Relaxed surfaces of Ba3Pu2O7 (Cmc21)

Miller indices refer to the conventional cell with roughly a = 22.1 Å, b = 6.2 Å, c = 6.2 Å. A slab's termination, or an adsorbate's site, needn't be the most stable one. Unless it was free, the lattice is the bulk crystal's, which may come from another functional.

A (100) slab with CO added as an adsorbate (6 Ba, 1 C, 15 O and 4 Pu atoms), relaxed in r2SCAN+rVV10 with the first 14 atoms held:
26
Lattice="6.153 0 0 0 6.2682 0 0 0 24.4969" pbc="T T F"
O 1.371 2.005 6.705
O 4.447 4.263 6.705
Ba 4.804 1.722 6.801
Ba 1.727 4.546 6.801
O 3.397 0.305 8.525
O 0.32 5.964 8.525
Pu 1.546 1.548 8.8
Pu 4.623 4.72 8.8
O 5.838 2.838 9.041
O 2.762 3.431 9.041
O 1.649 1.134 10.998
Ba 4.471 1.551 10.998
Ba 1.394 4.717 10.998
O 4.726 5.135 10.998
O 5.92 2.954 12.817
O 2.86 3.36 12.863
Pu 4.608 4.68 13.137
Pu 1.542 1.57 13.198
O 3.311 0.138 13.53
O 0.177 6.023 13.504
O 1.356 2.037 15.205
Ba 4.826 1.492 15.35
Ba 1.656 4.661 15.355
O 4.41 4.037 15.505
C 4.411 5.113 16.312
O 5.553 5.467 16.722

A (100) slab with CO added as an adsorbate (6 Ba, 1 C, 15 O and 4 Pu atoms), relaxed in r2SCAN+rVV10 with the first 14 atoms held:
26
Lattice="6.153 0 0 0 6.2682 0 0 0 24.4969" pbc="T T F"
O 1.371 2.005 6.705
O 4.447 4.263 6.705
Ba 4.804 1.722 6.801
Ba 1.727 4.546 6.801
O 3.397 0.305 8.525
O 0.32 5.964 8.525
Pu 1.546 1.548 8.8
Pu 4.623 4.72 8.8
O 5.838 2.838 9.041
O 2.762 3.431 9.041
O 1.649 1.134 10.998
Ba 4.471 1.551 10.998
Ba 1.394 4.717 10.998
O 4.726 5.135 10.998
O 5.886 2.855 12.882
O 2.819 3.331 12.922
Pu 1.518 1.568 13.145
Pu 4.637 4.723 13.193
O 3.301 0.299 13.486
O 0.295 6.066 13.476
O 4.513 4.338 15.206
Ba 4.698 1.707 15.294
Ba 1.837 4.75 15.415
O 1.089 2.126 15.497
C 2.088 1.974 16.382
O 2.332 0.778 16.709

A (100) slab (6 Ba, 14 O and 4 Pu atoms), relaxed in r2SCAN+rVV10 with the first 14 atoms held:
24
Lattice="6.153 0 0 0 6.2682 0 0 0 24.4969" pbc="T T F"
O 1.371 2.005 6.705
O 4.447 4.263 6.705
Ba 4.804 1.722 6.801
Ba 1.727 4.546 6.801
O 3.397 0.305 8.525
O 0.32 5.964 8.525
Pu 1.546 1.548 8.8
Pu 4.623 4.72 8.8
O 5.838 2.838 9.041
O 2.762 3.431 9.041
O 1.649 1.134 10.998
Ba 4.471 1.551 10.998
Ba 1.394 4.717 10.998
O 4.726 5.135 10.998
O 2.775 3.417 12.936
O 5.829 2.825 12.951
Pu 1.54 1.548 13.197
Pu 4.618 4.716 13.195
O 3.386 0.301 13.468
O 0.288 5.987 13.504
Ba 4.813 1.705 15.18
Ba 1.728 4.554 15.203
O 1.361 2.013 15.289
O 4.43 4.262 15.283
